Relaxed surfaces of Sb5In4Cs (Pm)

Miller indices refer to the conventional cell with roughly a = 7.9 Å, b = 4.6 Å, c = 20.7 Å, beta = 89.0°. A slab's termination, or an adsorbate's site, needn't be the most stable one. Unless it was free, the lattice is the bulk crystal's, which may come from another functional.

A (012) slab (6 Cs, 24 In and 30 Sb atoms), relaxed in r2SCAN+rVV10 with the first 23 atoms held:
60
Lattice="7.9219 0 0 0.8824 22.7286 0 0 0 28.7752" pbc="T T F"
Sb 7.704 0.071 12.202
Sb 0.841 6.244 12.418
In 7.161 17.524 12.381
Sb 1.933 18.278 12.713
In 0.63 13.302 13.024
Sb 3.336 13.939 13.305
Cs 2.341 2.681 13.352
In 1.769 8.752 13.523
Sb 4.548 9.363 13.792
In 1.933 20.869 13.855
Sb 4.514 21.956 14.333
Sb 6.925 5.267 14.49
In 3.303 16.542 14.451
Sb 5.891 17.522 14.882
In 4.557 11.998 14.952
Cs 6.341 1.489 15.329
Sb 7.134 13.086 15.431
In 6.042 7.768 15.592
In 5.886 20.111 16.023
Sb 0.64 8.888 16.085
Sb 8.587 20.954 16.394
Sb 0.841 4.398 16.61
In 7.161 15.678 16.573
Sb 2.353 20.142 8.223
Sb 0.989 7.834 8.531
Sb 3.518 15.73 8.782
In 8.004 18.741 9.016
Sb 4.671 11.232 9.322
In 0.824 15.976 9.379
Cs 3.585 5.396 9.688
In 2.202 9.991 9.786
Cs 7.253 3.049 9.962
Sb 3.711 1.253 10.073
In 2.444 22.184 10.103
In 3.371 18.236 10.176
Sb 6.95 7.098 10.397
In 4.358 13.754 10.642
Sb 5.882 19.423 10.714
In 5.958 9.674 11.318
Sb 7.003 14.879 11.28
In 5.851 22.065 11.786
Sb 0.57 10.741 11.924
Sb 1.96 16.427 16.923
In 0.443 11.364 17.36
Sb 3.258 11.995 17.535
Cs 2.422 0.951 17.728
In 1.573 6.954 17.826
Sb 4.421 7.323 17.924
In 1.963 19.052 18.067
In 3.794 14.714 18.159
Sb 7.047 3.327 18.598
In 4.954 9.996 18.618
Sb 4.558 20.14 18.568
In 6.543 5.99 19.253
Sb 6.248 15.304 19.273
In 6.281 18.115 19.414
Sb 7.371 10.476 19.924
Cs 7.491 22.163 19.965
Sb 0.481 7.813 20.339
Sb 0.805 18.636 20.597

A (010) slab (6 Cs, 24 In and 30 Sb atoms), relaxed in r2SCAN+rVV10 with the first 20 atoms held:
60
Lattice="7.9219 0 0 0.8824 20.8012 0 0 0 27.8294" pbc="T T F"
Sb 3.632 0.164 12.77
Cs 6.341 2.636 12.77
Sb 0.841 5.814 12.77
In 1.769 8.554 12.77
Sb 4.548 9.222 12.77
In 4.557 12.101 12.77
Sb 7.134 13.29 12.77
In 7.161 16.123 12.77
Sb 1.933 16.946 12.77
In 1.933 19.778 12.77
Sb 7.704 0.078 15.06
Cs 2.341 2.93 15.06
Sb 6.925 5.755 15.06
In 6.042 8.488 15.06
Sb 0.64 9.712 15.06
In 0.63 12.518 15.06
Sb 3.336 13.214 15.06
In 3.303 16.058 15.06
Sb 5.891 17.128 15.06
In 5.886 19.958 15.06
Cs 6.74 2.604 7.588
Sb 7.345 13.101 7.845
Sb 4.701 9.121 7.937
Sb 2.103 16.736 7.879
Sb 3.671 0.09 8.126
Sb 0.984 5.804 8.45
In 4.965 11.836 8.696
In 7.515 15.771 8.704
In 2.168 8.282 8.828
In 2.326 19.365 8.797
Sb 7.719 0.134 10.439
Cs 2.61 3.054 10.416
In 5.959 8.428 10.411
In 0.551 12.533 10.39
In 3.238 16.049 10.405
In 5.892 19.978 10.443
Sb 6.968 5.731 10.492
Sb 0.536 9.739 10.545
Sb 3.288 13.209 10.488
Sb 5.851 17.125 10.487
Sb 0.837 5.814 17.294
Sb 4.521 9.287 17.337
Sb 7.112 13.294 17.342
Sb 1.878 16.963 17.323
Sb 3.584 0.171 17.389
Cs 6.335 2.578 17.391
In 1.711 8.61 17.447
In 4.496 12.16 17.446
In 7.092 16.134 17.44
In 1.886 19.798 17.399
In 6.21 19.508 19.019
In 6.501 8.323 19.088
In 1.02 12.145 19.095
In 3.652 15.763 19.103
Sb 6.895 5.592 19.398
Sb 8.584 20.731 19.762
Sb 3.494 13.099 19.947
Sb 0.911 9.529 20.027
Sb 6.055 16.89 19.977
Cs 2.087 3.101 20.078

A (11-4) slab (8 Cs, 32 In and 40 Sb atoms), relaxed in r2SCAN+rVV10 with the first 26 atoms held:
80
Lattice="9.1505 0 0 0.7457 26.4276 0 0 0 28.6275" pbc="T T F"
Sb 2.044 1.101 12.327
Sb 6.621 0.958 12.44
Sb 1.856 13.395 12.635
In 7.386 22.276 13.098
In 2.781 21.937 13.342
Cs 4.3 10.365 13.445
Sb 8.269 14.004 13.508
Cs 8.909 10.146 13.641
Sb 5.012 23.669 13.623
In 8.898 5.772 13.7
Sb 9.728 23.659 13.735
In 4.329 5.633 13.814
Sb 6.564 7.364 14.099
Sb 2.086 7.331 14.196
In 9.518 18.285 14.432
In 5.213 18.329 14.595
Sb 7.395 20.07 14.833
In 1.997 1.924 15.007
In 6.662 1.905 15.088
Sb 2.773 19.668 15.114
Sb 8.903 3.547 15.448
Sb 4.329 3.404 15.561
Sb 8.714 15.841 15.756
In 5.094 24.721 16.219
In 9.639 24.383 16.462
Cs 2.008 12.811 16.565
Sb 2.938 15.48 8.321
Sb 7.348 14.99 8.602
In 0.742 13.834 8.924
In 4.916 13.576 8.977
Sb 5.079 25.455 8.953
Sb 9.685 25.289 9.071
In 7.315 23.872 9.325
In 2.877 23.828 9.358
Sb 4.154 11.066 9.772
Cs 6.633 8.026 10.22
Cs 2.134 7.766 10.277
Sb 7.278 21.251 10.347
Sb 1.467 11.547 10.433
In 9.689 19.926 10.508
Sb 2.95 21.247 10.475
In 5.119 19.478 10.725
Sb 8.879 5.031 10.813
Sb 4.426 5.008 10.902
In 2.067 3.581 11.142
In 2.679 15.762 11.121
In 6.666 3.422 11.227
In 7.504 15.72 11.324
Sb 0.523 17.487 11.717
In 5.035 25.88 11.812
In 9.699 25.855 11.896
Sb 5.076 17.035 12.045
Sb 5.933 16.378 16.534
Cs 6.571 12.604 16.642
Sb 2.715 26.12 16.7
Sb 7.438 26.117 16.768
In 6.602 7.997 16.943
In 2.051 7.932 17.027
Sb 4.295 9.725 17.193
Sb 8.934 9.688 17.247
In 7.131 21.036 17.517
In 2.811 21.072 17.722
In 4.334 4.481 18.245
In 8.892 4.505 18.177
Sb 5.014 22.726 18.234
Sb 9.521 22.317 18.416
Sb 3.373 18.331 18.458
Sb 6.156 18.368 18.584
In 2.032 1.307 19.006
Sb 2.034 5.997 19.022
Sb 6.616 6.057 18.951
In 6.61 1.312 19.064
In 4.36 11.249 19.565
In 8.956 11.201 19.589
Cs 9.045 15.753 19.691
Sb 4.309 2.362 20.208
Sb 8.908 2.409 20.17
Sb 2.068 12.55 20.48
Sb 6.687 12.5 20.511
Cs 4.463 15.449 20.975

A (103) slab (4 Cs, 16 In and 20 Sb atoms), relaxed in r2SCAN+rVV10 with the first 15 atoms held:
40
Lattice="4.5798 0 0 0 30.9248 0 0 0 26.7618" pbc="T T F"
Sb 0 19.516 11.606
In 2.29 21.131 11.716
Cs 2.29 10.396 11.841
Sb 0 26.12 12.319
In 2.29 27.772 12.317
In 2.29 3.032 13.146
Sb 0 1.418 13.243
Sb 2.29 15.916 13.519
In 0 17.608 13.696
Sb 2.29 22.571 14.137
In 0 24.182 14.402
Sb 0 8.73 14.542
Cs 0 13.1 14.697
Sb 2.29 28.879 14.931
In 0 30.448 15.313
Sb 2.29 9.923 7.972
Cs 0 6.719 8.385
Sb 2.29 16.465 8.469
In 0 11.286 8.732
Sb 0 2.762 9.225
Sb 2.29 22.798 9.41
In 0 17.676 9.493
Sb 2.29 29.513 10.084
In 0 24.1 10.385
Sb 2.29 4.134 10.49
In 0 0.215 10.691
In 2.29 14.816 10.793
Sb 0 13.141 10.909
Sb 2.29 4.715 15.443
In 2.29 20.376 15.75
Sb 2.29 10.002 15.832
In 0 6.24 16.086
Sb 0 18.926 16.371
In 2.29 26.554 16.462
In 2.29 2.32 16.984
Sb 0 25.054 17.113
Cs 2.29 16.301 17.25
Sb 0 0.917 17.818
In 2.29 8.212 18.041
Sb 0 6.867 18.897
